Relaxed crystal structures

NiTiTe2 (P-3m1), relaxed in r2SCAN:
{"group": "P-3m1", "cell": {"a": 3.913, "c": 6.232}, "sites": [["Ni", "1a", 0, 0, 0], ["Ti", "1b", 0, 0, 0.5], ["Te", "2d", "1/3", "2/3", 0.231]]}

NiTiTe2 (P-3m1), no spin, relaxed in r2SCAN:
{"group": "P-3m1", "cell": {"a": 3.877, "c": 6.174}, "sites": [["Ni", "1a", 0, 0, 0], ["Ti", "1b", 0, 0, 0.5], ["Te", "2d", "1/3", "2/3", 0.2304]]}

Mn7Ni4Al5 (P-43m), relaxed in r2SCAN:
{"group": "P-43m", "cell": {"a": 5.91}, "sites": [["Al", "1a", 0, 0, 0], ["Al", "3c", 0, 0.5, 0.5], ["Al", "1b", 0.5, 0.5, 0.5], ["Mn", "3d", 0.5, 0, 0], ["Ni", "4e", 0.2557, 0.2557, 0.2557], ["Mn", "4e", 0.753, 0.753, 0.753]]}

Mn2NiBe (P4/nmm), relaxed in r2SCAN:
{"group": "P4/nmm", "origin": 2, "cell": {"a": 3.758, "c": 6.549}, "sites": [["Ni", "2a", 0.75, 0.25, 0], ["Mn", "2b", 0.75, 0.25, 0.5], ["Be", "2c", 0.25, 0.25, 0.2142], ["Mn", "2c", 0.25, 0.25, 0.766]]}

Mn2NiBe (P4/nmm), no spin, relaxed in r2SCAN:
{"group": "P4/nmm", "origin": 2, "cell": {"a": 3.847, "c": 5.318}, "sites": [["Ni", "2a", 0.75, 0.25, 0], ["Mn", "2b", 0.75, 0.25, 0.5], ["Be", "2c", 0.25, 0.25, 0.2295], ["Mn", "2c", 0.25, 0.25, 0.7148]]}

Ni3CuGe6 (I4/mmm), relaxed in r2SCAN:
{"group": "I4/mmm", "cell": {"a": 8.182, "c": 8.769}, "sites": [["Ni", "4e", 0, 0, 0.3539], ["Ni", "8i", 0.3339, 0, 0], ["Cu", "4d", 0, 0.5, 0.25], ["Ge", "8j", 0.2375, 0.5, 0], ["Ge", "16m", 0.1649, 0.1649, 0.1664]]}

MnNi2Ge3 (Pnma), relaxed in r2SCAN:
{"group": "Pnma", "cell": {"a": 5.452, "b": 10.27, "c": 6.011}, "sites": [["Mn", "4c", 0.006, 0.25, 0.187], ["Ni", "8d", 0.0062, 0.5791, 0.1922], ["Ge", "4c", 0.1879, 0.25, 0.6023], ["Ge", "8d", 0.1867, 0.5772, 0.568]]}

Ni3ZnAlGe5 (Immm), relaxed in r2SCAN:
{"group": "Immm", "cell": {"a": 8.057, "b": 8.469, "c": 8.645}, "sites": [["Ni", "4e", 0.3356, 0, 0], ["Ni", "4g", 0, 0.3421, 0], ["Ni", "4i", 0, 0, 0.3464], ["Ge", "4f", 0.2482, 0.5, 0], ["Al", "4h", 0, 0.2551, 0.5], ["Zn", "4j", 0.5, 0, 0.2468], ["Ge", "16o", 0.1662, 0.1646, 0.164]]}

Ni3ZnAlGe5 (Immm), relaxed in PBEsol:
{"group": "Immm", "cell": {"a": 8.063, "b": 8.447, "c": 8.587}, "sites": [["Ni", "4e", 0.3371, 0, 0], ["Ni", "4g", 0, 0.3428, 0], ["Ni", "4i", 0, 0, 0.3467], ["Ge", "4f", 0.248, 0.5, 0], ["Al", "4h", 0, 0.2548, 0.5], ["Zn", "4j", 0.5, 0, 0.2473], ["Ge", "16o", 0.1662, 0.1644, 0.164]]}

Mn7Ni4Al5 (P4mm), relaxed in r2SCAN:
{"group": "P4mm", "cell": {"a": 5.486, "c": 6.793}, "sites": [["Al", "1a", 0, 0, 0.01], ["Al", "1b", 0.5, 0.5, 0.0122], ["Mn", "2c", 0.5, 0, -0.0005], ["Mn", "1a", 0, 0, 0.4789], ["Al", "1b", 0.5, 0.5, 0.4711], ["Al", "2c", 0.5, 0, 0.4673], ["Ni", "4d", 0.25, 0.25, 0.2405], ["Mn", "4d", 0.2516, 0.2516, 0.7362]]}
